Relaxed crystal structures

BaCa(CO3)2 (P21/m), relaxed in r2SCAN+rVV10:
{"group": "P2_1/m", "cell": {"a": 6.51, "b": 5.239, "c": 8.005, "beta": 106.59}, "sites": [["Ba", "2e", 0.208, 0.25, 0.3494], ["Ca", "2e", 0.3052, 0.25, 0.8763], ["C", "2e", 0.7472, 0.25, 0.4011], ["C", "2e", 0.7537, 0.25, 0.886], ["O", "2e", 0.6397, 0.25, 0.5118], ["O", "2e", 0.94, 0.25, 0.8666], ["O", "4f", 0.1928, 0.5379, 0.6524], ["O", "4f", 0.3479, 0.5391, 0.1068]]}

CaCO3 (Pnma), relaxed in r2SCAN+rVV10:
{"group": "Pnma", "cell": {"a": 5.643, "b": 4.94, "c": 7.907}, "sites": [["Ca", "4c", 0.2399, 0.25, 0.0847], ["C", "4c", 0.0884, 0.25, 0.7371], ["O", "4c", 0.1, 0.25, 0.5756], ["O", "8d", 0.0898, 0.0251, 0.8194]]}

MgCd3(CO3)4 (R-3), relaxed in r2SCAN+rVV10:
{"group": "R-3", "cell": {"a": 4.85, "c": 31.625}, "sites": [["Mg", "3a", 0, 0, 0], ["Cd", "3b", 0, 0, 0.5], ["Cd", "6c", 0, 0, 0.2546], ["C", "6c", 0, 0, 0.1233], ["C", "6c", 0, 0, 0.371], ["O", "18f", 0.0051, 0.2674, 0.8766], ["O", "18f", 0.0341, 0.7535, 0.6288]]}
